Relaxed structures from a DFT study of these cases:
- interstitial O in W5Si3 (I4/mcm)
- off-center O on Si's site in W5Si3 (I4/mcm)
- off-center O on W's site in W5Si3 (I4/mcm)

They can include metastable forms and reference structures, such as a clean host or a free molecule. Learned potentials proposed many of the starting structures, and made any amorphous part.

A periodic cell (OSi71W120), relaxed in r2SCAN:
192
Lattice="9.6167 9.6167 0 9.6167 -9.6167 0 0 9.6167 -14.8322" pbc="T T T"
W 6.955 4.083 -14.829
W 5.523 6.948 -14.829
W 15.134 6.974 -14.822
W 10.333 7.47 -14.83
W 2.16 10.342 -14.829
Si 11.199 12.809 -14.83
W 6.944 13.757 -14.766
W 12.263 15.143 -14.83
Si 7.992 16.071 -14.814
W 10.339 17.081 -14.827
Si 6.394 11.246 -14.664
Si 9.618 0.004 -13.598
Si 4.803 4.808 -13.597
W 9.616 4.813 -13.602
Si 14.412 4.814 -13.589
W 4.786 9.589 -13.588
Si 9.603 9.642 -13.601
W 14.415 9.626 -13.598
W 9.608 14.428 -13.599
W 7.464 0.73 -12.359
Si 12.811 1.614 -12.368
W 10.344 2.153 -12.366
W 5.528 2.66 -12.362
Si 8 3.197 -12.367
W 12.273 4.084 -12.367
W 6.958 5.538 -12.362
Si 1.609 6.419 -12.354
Si 11.232 6.428 -12.368
W 13.696 6.968 -12.359
W 8.897 7.47 -12.361
W 18.506 7.471 -12.358
Si 6.422 7.997 -12.372
Si 16.035 8.012 -12.364
W 2.146 8.888 -12.357
W 11.762 8.904 -12.361
Si 12.805 11.237 -12.358
Si 7.995 12.807 -12.383
W 12.269 13.701 -12.363
W 16.565 5.551 -12.338
W 4.076 6.955 -12.35
W 7.466 10.325 -12.341
W 10.342 11.765 -12.32
W 5.518 12.277 -12.337
Si 9.617 0.002 -11.128
Si 4.808 4.808 -11.124
W 9.616 4.812 -11.13
Si 14.419 4.814 -11.119
W 4.805 9.61 -11.12
Si 9.619 9.616 -11.12
W 14.423 9.62 -11.124
W 9.602 14.423 -11.126
W 10.343 -2.155 -9.89
W 7.464 -0.727 -9.895
W 11.769 0.724 -9.893
Si 6.42 1.614 -9.886
W 8.888 2.152 -9.9
W 4.084 2.659 -9.887
W 13.692 2.657 -9.877
Si 11.229 3.196 -9.897
W 6.959 4.082 -9.893
W 16.576 4.081 -9.888
W 2.654 5.524 -9.883
W 12.272 5.536 -9.891
Si 8.002 6.424 -9.894
Si 17.619 6.422 -9.876
W 5.534 6.958 -9.89
W 15.15 6.963 -9.883
W 10.34 7.468 -9.887
Si 3.192 7.997 -9.88
Si 12.807 8.004 -9.896
W 7.465 8.889 -9.878
W 11.773 10.343 -9.875
Si 6.419 11.231 -9.888
W 8.885 11.768 -9.874
Si 11.23 12.805 -9.899
Si 9.617 -0.004 -8.663
W 9.617 4.812 -8.655
Si 14.425 4.81 -8.651
W 9.624 14.417 -8.652
Si 4.81 4.807 -8.65
W 4.81 9.616 -8.649
Si 9.621 9.62 -8.649
W 14.424 9.613 -8.648
W 10.349 2.151 -7.455
W 8.896 -2.159 -7.426
Si 6.426 -1.617 -7.41
W 11.772 -0.724 -7.417
W 7.465 0.723 -7.436
Si 3.204 1.617 -7.402
Si 12.813 1.617 -7.418
W 5.537 2.655 -7.412
W 15.153 2.657 -7.418
Si 8.003 3.202 -7.417
W 2.665 4.082 -7.406
W 12.271 4.084 -7.419
W 6.957 5.543 -7.433
W 16.577 5.531 -7.415
Si 1.62 6.42 -7.409
Si 11.234 6.429 -7.429
W 4.086 6.957 -7.414
W 13.698 6.961 -7.417
W 8.895 7.471 -7.419
Si 6.424 8.005 -7.413
W 11.775 8.896 -7.408
W 7.468 10.345 -7.417
W 10.352 11.769 -7.408
Si 8.006 12.811 -7.412
W 9.624 -4.811 -6.178
W 4.825 0.007 -6.17
Si 9.618 -0.011 -6.199
W 14.424 0.002 -6.177
Si 4.819 4.802 -6.172
W 9.627 4.818 -6.183
Si 14.418 4.804 -6.18
Si 9.624 9.621 -6.178
W 7.476 -0.747 -4.961
W 11.762 0.734 -4.951
W 8.936 2.163 -5.039
W 6.983 4.107 -4.951
W 16.574 4.078 -4.951
Si 8.001 6.443 -4.97
W 15.146 6.945 -4.952
Si 8.004 -3.207 -4.934
W 10.345 -2.159 -4.947
Si 12.808 -1.615 -4.944
Si 6.465 1.626 -4.922
Si 16.042 1.617 -4.944
W 4.12 2.655 -4.899
W 13.699 2.654 -4.944
Si 1.636 3.193 -4.937
Si 11.235 3.205 -4.945
W 2.676 5.531 -4.937
W 12.261 5.539 -4.94
W 5.53 6.962 -4.949
W 10.34 7.466 -4.94
Si 12.819 8.009 -4.935
W 7.467 8.905 -4.945
W 11.782 10.344 -4.939
W 8.9 11.772 -4.944
W 9.625 -4.818 -3.706
W 4.848 -0.011 -3.696
Si 9.63 0.02 -3.736
W 14.419 0.007 -3.706
Si 4.858 4.803 -3.696
W 9.534 4.765 -3.701
Si 14.411 4.797 -3.708
Si 9.626 9.63 -3.709
W 6.958 -4.123 -2.472
Si 11.238 -3.197 -2.473
W 13.712 -2.666 -2.474
W 8.872 -2.137 -2.488
Si 6.393 -1.703 -2.461
W 11.757 -0.717 -2.488
W 7.456 0.608 -2.512
W 17.085 0.719 -2.472
Si 3.256 1.624 -2.472
Si 12.751 1.617 -2.474
W 0.749 2.155 -2.471
W 10.137 2.282 -2.485
W 15.137 2.645 -2.472
W 5.751 2.684 -2.459
Si 17.622 3.181 -2.472
W 2.701 4.065 -2.471
W 12.241 4.057 -2.483
W 7.042 5.52 -2.47
Si 11.199 6.402 -2.495
W 13.665 6.946 -2.475
W 8.894 7.496 -2.477
Si 6.416 7.994 -2.474
W 11.778 8.9 -2.469
O 7.901 2.444 -2.044
W 9.621 -4.809 -1.241
W 4.848 0.008 -1.229
Si 9.638 -0.004 -1.246
W 14.415 0.006 -1.238
Si 4.851 4.814 -1.237
W 9.573 4.825 -1.245
Si 14.406 4.799 -1.239
Si 9.625 9.626 -1.234
W 8.843 2.164 -0.07
W 8.893 -7.462 -0.004
Si 11.24 -6.42 -0.007
W 12.281 -4.076 -0.007
Si 7.997 -3.189 -0.018
Si 3.192 -1.618 -0.028
Si 12.796 -1.606 -0.001
W 7.465 -0.709 -0.02
W 17.077 -0.706 0
W 11.754 0.734 -0.008
Si 16.034 1.622 0
W 4.096 2.668 -0.041
W 13.686 2.659 -0.008

A periodic cell (OSi72W119), relaxed in r2SCAN:
192
Lattice="9.6167 9.6167 0 9.6167 -9.6167 0 0 9.6167 -14.8322" pbc="T T T"
Si 9.622 0.014 -13.596
Si 4.795 4.798 -13.594
W 9.626 4.797 -13.599
Si 14.45 4.805 -13.603
W 4.802 9.585 -13.59
W 14.413 9.624 -13.599
Si 9.541 9.733 -13.623
W 9.602 14.471 -13.586
W 7.461 0.731 -12.356
Si 12.816 1.609 -12.371
W 10.347 2.156 -12.365
W 5.526 2.66 -12.368
Si 8.001 3.195 -12.363
W 12.286 4.076 -12.361
W 6.961 5.528 -12.363
W 16.589 5.533 -12.365
Si 1.611 6.429 -12.37
Si 11.238 6.423 -12.381
W 13.698 6.958 -12.366
W 8.91 7.47 -12.367
W 18.504 7.488 -12.355
Si 6.422 7.975 -12.37
Si 16.035 8.008 -12.369
W 2.147 8.887 -12.352
W 11.741 8.905 -12.379
Si 12.803 11.236 -12.367
W 5.54 12.258 -12.35
W 12.266 13.707 -12.351
W 4.079 6.953 -12.345
W 7.454 10.293 -12.294
W 10.344 11.772 -12.302
Si 8.027 12.79 -12.288
Si 9.617 0.008 -11.122
Si 4.808 4.803 -11.122
W 9.62 4.808 -11.129
Si 14.429 4.807 -11.131
W 4.796 9.604 -11.118
Si 9.621 9.611 -11.124
W 14.421 9.617 -11.128
W 9.619 14.456 -11.111
W 10.342 -2.146 -9.88
W 7.464 -0.722 -9.886
W 11.769 0.726 -9.885
Si 6.421 1.615 -9.892
W 8.892 2.153 -9.89
W 4.082 2.655 -9.885
W 13.702 2.655 -9.883
Si 11.233 3.194 -9.892
W 6.959 4.083 -9.887
W 16.578 4.09 -9.894
W 2.659 5.527 -9.877
W 12.275 5.534 -9.894
Si 8.002 6.42 -9.901
Si 17.615 6.43 -9.873
W 5.53 6.955 -9.886
W 15.148 6.959 -9.894
W 10.341 7.463 -9.888
Si 3.189 7.996 -9.876
Si 12.805 8.006 -9.91
W 7.456 8.879 -9.874
W 11.767 10.346 -9.874
Si 6.418 11.23 -9.882
W 8.879 11.765 -9.857
Si 11.225 12.805 -9.912
Si 9.616 0.003 -8.652
W 9.618 4.81 -8.657
Si 14.425 4.809 -8.655
W 14.424 9.613 -8.655
Si 4.807 4.808 -8.65
W 4.807 9.615 -8.649
Si 9.614 9.612 -8.649
W 9.622 14.421 -8.646
Si 11.232 -3.194 -7.41
W 8.891 -2.153 -7.418
W 11.767 -0.726 -7.415
W 7.463 0.726 -7.423
Si 3.194 1.615 -7.419
Si 12.811 1.615 -7.413
W 10.346 2.153 -7.419
W 5.532 2.659 -7.419
W 15.149 2.659 -7.414
Si 8.001 3.195 -7.425
Si 17.618 3.195 -7.407
W 2.658 4.085 -7.409
W 12.274 4.085 -7.423
W 6.96 5.534 -7.422
W 16.576 5.534 -7.41
Si 11.232 6.423 -7.423
W 4.081 6.96 -7.409
W 13.698 6.96 -7.423
W 8.891 7.463 -7.414
Si 6.422 7.999 -7.412
Si 16.039 7.999 -7.42
W 11.767 8.891 -7.418
W 7.463 10.343 -7.409
W 10.346 11.77 -7.413
W 9.618 -4.807 -6.175
W 4.807 -0.002 -6.183
Si 9.614 -0.005 -6.183
W 14.424 -0.003 -6.177
Si 4.808 4.809 -6.177
W 9.622 4.804 -6.186
Si 14.423 4.808 -6.182
Si 9.616 9.62 -6.181
W 7.456 -0.738 -4.958
W 11.767 0.729 -4.958
Si 6.418 1.614 -4.951
W 8.879 2.148 -4.976
W 12.275 5.527 -4.955
Si 7.999 6.43 -4.96
W 10.342 7.471 -4.952
Si 12.805 7.996 -4.956
Si 8.002 -3.197 -4.931
W 10.341 -2.154 -4.945
Si 12.805 -1.61 -4.922
Si 16.038 1.615 -4.94
W 4.085 2.655 -4.95
W 13.699 2.655 -4.947
Si 1.616 3.194 -4.941
Si 11.225 3.189 -4.92
W 6.961 4.09 -4.938
W 16.576 4.083 -4.945
W 2.658 5.534 -4.938
W 5.531 6.959 -4.938
W 15.147 6.955 -4.946
W 7.464 8.894 -4.946
W 11.769 10.342 -4.947
W 8.892 11.77 -4.942
W 9.62 -4.808 -3.703
W 4.796 -0.013 -3.714
Si 9.621 -0.005 -3.708
W 14.421 0 -3.705
Si 4.812 4.807 -3.701
W 9.619 4.839 -3.721
Si 14.424 4.803 -3.71
Si 9.617 9.624 -3.711
W 6.961 -4.089 -2.469
Si 11.238 -3.194 -2.451
W 13.698 -2.659 -2.466
W 8.91 -2.147 -2.466
Si 6.422 -1.642 -2.462
W 11.741 -0.711 -2.453
W 7.454 0.676 -2.538
W 17.078 0.731 -2.476
Si 3.199 1.609 -2.462
Si 12.803 1.62 -2.465
W 0.73 2.156 -2.467
W 10.344 2.155 -2.53
W 5.54 2.642 -2.482
W 15.143 2.66 -2.465
Si 8.027 3.173 -2.545
Si 17.617 3.195 -2.469
W 2.669 4.076 -2.472
W 12.266 4.091 -2.481
W 6.972 5.533 -2.467
Si 11.228 6.429 -2.462
W 13.695 6.953 -2.487
W 8.887 7.488 -2.478
Si 6.418 8.008 -2.463
W 11.764 8.887 -2.48
W 9.626 -4.82 -1.234
W 4.802 -0.032 -1.242
W 14.413 0.007 -1.234
Si 9.541 0.116 -1.209
Si 4.834 4.805 -1.229
Si 14.411 4.798 -1.238
W 9.602 4.854 -1.246
Si 9.622 9.63 -1.236
W 8.893 -7.453 0
Si 11.268 -6.434 0
W 6.943 -5.542 0
W 12.287 -4.078 0
Si 8.009 -3.218 0
W 5.5 -2.697 0
W 15.138 -2.63 0
W 10.339 -2.133 0
Si 3.185 -1.644 0
Si 12.784 -1.599 0
W 7.467 -0.8 0
W 17.077 -0.687 0
W 2.171 0.716 0
W 11.722 0.753 0
Si 6.462 1.505 0
Si 16.019 1.629 0
O 7.829 2.413 0
W 4.162 2.652 0
W 13.633 2.666 0
Si 11.009 3.115 0
W 7.024 4.202 0
W 12.247 5.464 0
Si 8.008 6.496 0
W 10.354 7.485 0

A periodic cell (OSi72W119), relaxed in r2SCAN:
192
Lattice="9.6167 9.6167 0 9.6167 -9.6167 0 0 9.6167 -14.8322" pbc="T T T"
Si 9.608 -0.015 -13.597
Si 4.816 4.811 -13.596
W 9.607 4.812 -13.598
Si 14.375 4.816 -13.592
W 4.793 9.611 -13.597
W 14.434 9.605 -13.598
Si 9.57 9.766 -13.627
W 9.593 14.356 -13.59
W 7.464 0.718 -12.357
Si 12.812 1.617 -12.36
W 10.335 2.145 -12.363
W 5.54 2.66 -12.353
Si 8.003 3.194 -12.36
W 12.258 4.079 -12.357
W 6.965 5.544 -12.369
W 16.568 5.489 -12.381
Si 1.617 6.414 -12.387
Si 11.227 6.435 -12.377
W 13.69 6.96 -12.358
W 18.519 7.446 -12.364
W 8.904 7.493 -12.377
Si 6.419 7.998 -12.38
Si 16.045 7.981 -12.36
W 2.148 8.888 -12.362
W 11.744 8.911 -12.373
Si 12.824 11.234 -12.379
W 5.557 12.27 -12.399
W 4.078 6.956 -12.348
W 7.454 10.325 -12.343
W 10.371 11.774 -12.281
W 12.296 13.712 -12.339
Si 8.015 12.771 -12.126
Si 9.616 -0.011 -11.126
Si 4.82 4.809 -11.12
W 9.614 4.818 -11.129
Si 14.42 4.798 -11.129
W 4.804 9.616 -11.124
Si 9.617 9.62 -11.126
W 14.427 9.614 -11.126
W 9.64 14.463 -11.111
W 10.35 -2.148 -9.875
W 7.468 -0.733 -9.894
W 11.769 0.728 -9.891
Si 6.427 1.612 -9.89
W 8.896 2.15 -9.895
W 4.09 2.654 -9.881
W 13.702 2.655 -9.891
Si 11.231 3.197 -9.894
W 6.966 4.085 -9.89
W 16.57 4.095 -9.874
W 2.669 5.532 -9.869
W 12.273 5.54 -9.895
Si 8.002 6.429 -9.901
Si 17.62 6.424 -9.876
W 5.533 6.964 -9.894
W 15.15 6.953 -9.896
W 10.339 7.47 -9.89
Si 3.194 8.003 -9.886
Si 12.806 8.008 -9.905
W 7.461 8.893 -9.88
W 11.772 10.346 -9.87
Si 6.421 11.236 -9.878
Si 11.236 12.809 -9.9
W 8.892 11.759 -9.84
Si 9.617 0.002 -8.656
Si 4.814 4.809 -8.65
W 9.617 4.811 -8.658
Si 14.42 4.811 -8.652
W 4.808 9.617 -8.652
W 14.43 9.609 -8.653
Si 9.62 9.609 -8.644
W 9.626 14.423 -8.645
Si 11.235 -3.191 -7.407
W 8.891 -2.151 -7.416
Si 6.426 -1.616 -7.411
W 11.771 -0.723 -7.424
W 7.466 0.724 -7.428
Si 3.2 1.614 -7.418
Si 12.816 1.614 -7.414
W 10.352 2.152 -7.427
W 5.534 2.658 -7.417
W 15.151 2.658 -7.415
Si 8.004 3.194 -7.428
Si 17.62 3.194 -7.405
W 2.66 4.083 -7.406
W 12.277 4.083 -7.426
W 6.961 5.537 -7.426
W 16.577 5.537 -7.406
Si 11.235 6.426 -7.425
W 4.087 6.962 -7.412
W 13.704 6.962 -7.42
W 8.891 7.465 -7.417
Si 6.426 8.001 -7.422
W 11.771 8.893 -7.408
W 7.466 10.341 -7.404
W 10.352 11.769 -7.405
W 9.617 -4.806 -6.174
W 4.808 0 -6.181
Si 9.62 -0.007 -6.188
W 14.43 -0.008 -6.179
Si 4.803 4.811 -6.18
W 9.626 4.807 -6.188
Si 14.43 4.809 -6.182
Si 9.617 9.618 -6.176
W 7.461 -0.724 -4.952
W 11.772 0.729 -4.963
Si 6.421 1.619 -4.954
W 8.892 2.142 -4.993
W 13.707 2.654 -4.951
W 6.953 4.095 -4.958
W 12.286 5.532 -4.964
Si 8.004 6.424 -4.956
W 10.35 7.469 -4.958
Si 8.002 -3.188 -4.931
W 10.339 -2.147 -4.942
Si 12.806 -1.608 -4.927
Si 16.044 1.612 -4.943
W 4.085 2.655 -4.941
Si 1.615 3.197 -4.938
Si 11.236 3.192 -4.932
W 16.582 4.085 -4.942
W 2.656 5.54 -4.938
W 5.533 6.953 -4.936
W 15.15 6.964 -4.939
Si 12.811 8.003 -4.946
W 7.468 8.884 -4.938
W 11.769 10.345 -4.941
W 8.896 11.766 -4.937
W 9.614 -4.798 -3.703
W 4.804 0 -3.708
Si 9.617 0.004 -3.706
W 14.427 -0.003 -3.707
Si 4.803 4.798 -3.704
W 9.64 4.846 -3.721
Si 14.437 4.809 -3.712
Si 9.616 9.606 -3.706
Si 8.015 3.155 -2.706
W 10.371 2.157 -2.552
W 6.965 -4.072 -2.463
Si 11.227 -3.182 -2.455
W 13.69 -2.657 -2.474
W 8.904 -2.124 -2.455
Si 6.419 -1.619 -2.452
W 11.744 -0.706 -2.459
W 7.454 0.708 -2.489
W 17.081 0.718 -2.475
Si 3.196 1.617 -2.472
Si 12.824 1.618 -2.454
W 0.719 2.145 -2.469
W 15.157 2.66 -2.479
Si 17.619 3.194 -2.472
W 2.641 4.079 -2.475
W 12.296 4.096 -2.493
W 6.952 5.489 -2.451
W 13.695 6.956 -2.484
W 8.903 7.446 -2.469
Si 6.429 7.981 -2.472
W 11.764 8.888 -2.471
W 5.557 2.653 -2.433
Si 11.234 6.414 -2.445
W 9.607 -4.805 -1.234
W 4.793 -0.006 -1.235
W 14.434 -0.012 -1.235
Si 9.57 0.149 -1.205
W 9.593 4.739 -1.242
Si 4.758 4.816 -1.241
Si 14.433 4.811 -1.236
Si 9.608 9.601 -1.235
W 8.89 -7.47 0
Si 11.218 -6.424 0
W 6.963 -5.536 0
W 12.233 -4.069 0
Si 8.003 -3.165 0
W 5.525 -2.664 0
W 15.149 -2.685 0
W 10.329 -2.102 0
Si 3.192 -1.63 0
Si 12.798 -1.61 0
W 7.465 -0.674 0
W 17.073 -0.72 0
W 2.133 0.713 0
W 11.756 0.739 0
Si 6.44 1.62 0
Si 16.044 1.61 0
W 4.052 2.656 0
W 13.725 2.655 0
Si 11.227 3.132 0
O 8.663 3.315 0
W 6.891 4.142 0
W 12.269 5.5 0
Si 8.016 6.45 0
W 10.352 7.441 0

A periodic cell (OSi72W119), relaxed in r2SCAN:
192
Lattice="9.6167 9.6167 0 9.6167 -9.6167 0 0 9.6167 -14.8322" pbc="T T T"
W 12.266 5.54 -14.83
W 5.522 6.949 -14.829
W 10.337 7.505 -14.824
W 7.463 8.937 -14.831
W 11.748 10.374 -14.805
Si 6.434 11.226 -14.823
W 12.263 15.119 -14.825
O 8.475 12.719 -13.958
Si 9.611 -0.003 -13.597
Si 4.808 4.811 -13.599
W 9.611 4.809 -13.6
Si 14.446 4.792 -13.611
W 4.782 9.597 -13.593
W 14.435 9.603 -13.599
Si 9.569 9.754 -13.604
W 9.618 14.411 -13.634
W 7.465 0.715 -12.355
Si 12.805 1.611 -12.36
W 10.338 2.149 -12.363
W 5.54 2.662 -12.363
Si 8.002 3.191 -12.363
W 12.276 4.079 -12.363
W 6.962 5.535 -12.367
Si 1.616 6.412 -12.352
Si 11.233 6.419 -12.38
W 13.703 6.947 -12.366
W 8.906 7.476 -12.372
W 18.519 7.45 -12.373
Si 6.411 7.977 -12.382
Si 16.047 7.986 -12.364
W 2.145 8.89 -12.355
W 11.754 8.884 -12.367
Si 12.849 11.216 -12.365
W 5.531 12.258 -12.384
W 12.284 13.686 -12.362
W 16.578 5.516 -12.331
W 4.069 6.951 -12.347
W 7.44 10.268 -12.307
Si 7.999 12.727 -12.274
W 10.443 11.712 -12.201
W 9.606 14.389 -11.15
Si 9.614 -0.006 -11.124
Si 4.814 4.802 -11.125
W 9.616 4.808 -11.13
Si 14.423 4.794 -11.129
W 4.794 9.602 -11.119
Si 9.616 9.596 -11.111
W 14.436 9.605 -11.122
W 10.335 -2.162 -9.889
W 7.469 -0.738 -9.888
W 11.765 0.721 -9.886
Si 6.43 1.608 -9.886
W 8.895 2.146 -9.889
W 4.099 2.65 -9.879
W 13.701 2.648 -9.885
Si 11.233 3.191 -9.894
W 6.962 4.079 -9.887
W 16.565 4.074 -9.871
W 2.658 5.519 -9.892
W 12.277 5.531 -9.893
Si 8.001 6.418 -9.902
Si 17.62 6.409 -9.899
W 5.531 6.955 -9.892
W 15.148 6.952 -9.885
W 10.341 7.459 -9.887
Si 3.185 7.991 -9.878
Si 12.808 8.002 -9.91
W 7.455 8.875 -9.859
W 11.78 10.346 -9.871
Si 6.413 11.222 -9.885
Si 11.237 12.802 -9.879
W 8.874 11.748 -9.844
Si 9.615 -0.004 -8.651
W 9.619 4.808 -8.66
Si 14.423 4.807 -8.653
W 9.617 14.421 -8.663
Si 4.809 4.807 -8.649
W 4.803 9.612 -8.648
Si 9.621 9.607 -8.645
W 14.431 9.608 -8.65
W 8.892 -2.153 -7.413
Si 6.426 -1.616 -7.409
W 11.765 -0.728 -7.419
W 7.466 0.726 -7.419
Si 3.201 1.615 -7.416
Si 12.81 1.615 -7.414
W 10.344 2.151 -7.416
W 5.537 2.658 -7.41
W 15.149 2.656 -7.411
Si 8.004 3.194 -7.422
W 2.66 4.086 -7.406
W 12.275 4.085 -7.422
W 6.961 5.53 -7.419
W 16.58 5.536 -7.409
Si 1.613 6.421 -7.417
Si 11.235 6.424 -7.424
W 4.079 6.957 -7.413
W 13.703 6.961 -7.419
W 8.893 7.462 -7.414
Si 6.421 7.997 -7.416
W 11.773 8.89 -7.412
W 7.463 10.342 -7.407
W 10.352 11.77 -7.41
Si 8.003 12.811 -7.416
W 9.617 -4.805 -6.183
W 4.811 0.002 -6.178
Si 9.615 0 -6.177
W 14.42 -0.004 -6.178
Si 4.811 4.809 -6.175
W 9.623 4.803 -6.194
Si 14.428 4.811 -6.181
Si 9.618 9.619 -6.18
W 11.77 0.73 -4.959
W 8.882 2.153 -4.964
W 12.28 5.533 -4.959
Si 7.998 6.43 -4.964
Si 8.003 -3.188 -4.931
W 10.338 -2.146 -4.943
Si 12.8 -1.607 -4.924
W 7.463 -0.724 -4.944
Si 6.419 1.616 -4.937
Si 16.039 1.617 -4.944
W 4.085 2.659 -4.938
W 13.702 2.66 -4.949
Si 1.615 3.199 -4.942
Si 11.233 3.19 -4.922
W 6.963 4.082 -4.927
W 16.581 4.086 -4.945
W 2.657 5.541 -4.938
W 5.524 6.966 -4.95
W 15.152 6.963 -4.942
W 10.346 7.471 -4.949
Si 12.811 8.005 -4.949
W 7.464 8.896 -4.949
W 11.769 10.348 -4.946
W 8.892 11.773 -4.945
W 9.618 -4.797 -3.708
W 4.804 0 -3.705
Si 9.618 0.007 -3.698
W 14.421 0.007 -3.707
Si 4.809 4.806 -3.706
W 9.617 4.828 -3.738
Si 14.436 4.811 -3.71
Si 9.616 9.625 -3.713
W 6.965 -4.07 -2.464
Si 11.231 -3.182 -2.451
W 13.696 -2.649 -2.476
W 8.907 -2.123 -2.453
Si 6.425 -1.615 -2.453
W 11.744 -0.701 -2.451
W 7.463 0.72 -2.483
W 17.08 0.732 -2.475
Si 3.2 1.625 -2.476
Si 12.812 1.625 -2.458
W 0.72 2.156 -2.471
W 10.353 2.153 -2.527
W 15.153 2.664 -2.474
Si 17.619 3.203 -2.474
W 2.656 4.084 -2.477
W 12.287 4.102 -2.482
W 6.947 5.559 -2.497
Si 11.243 6.442 -2.495
W 13.703 6.964 -2.486
W 8.886 7.484 -2.487
Si 6.418 8.015 -2.478
W 11.766 8.902 -2.477
W 5.57 2.656 -2.442
Si 8.045 3.203 -2.447
W 9.632 4.872 -1.291
W 9.614 -4.802 -1.236
W 4.8 0 -1.233
W 14.424 -0.002 -1.233
Si 9.571 0.14 -1.187
Si 4.793 4.811 -1.245
Si 14.427 4.817 -1.236
Si 9.612 9.618 -1.239
Si 11.15 3.147 -0.082
W 6.986 4.131 -0.059
W 8.887 -7.464 -0.001
Si 11.224 -6.419 -0.001
W 6.961 -5.534 -0.003
Si 8.004 -3.167 0
W 15.153 -2.681 -0.005
Si 3.186 -1.627 -0.012
Si 12.799 -1.607 0
W 17.077 -0.711 -0.003
W 2.136 0.722 0.001
Si 16.034 1.619 0
W 4.055 2.651 -0.007
W 13.695 2.667 -0.003
Si 8.005 6.452 -0.006
W 10.339 7.473 -0.003
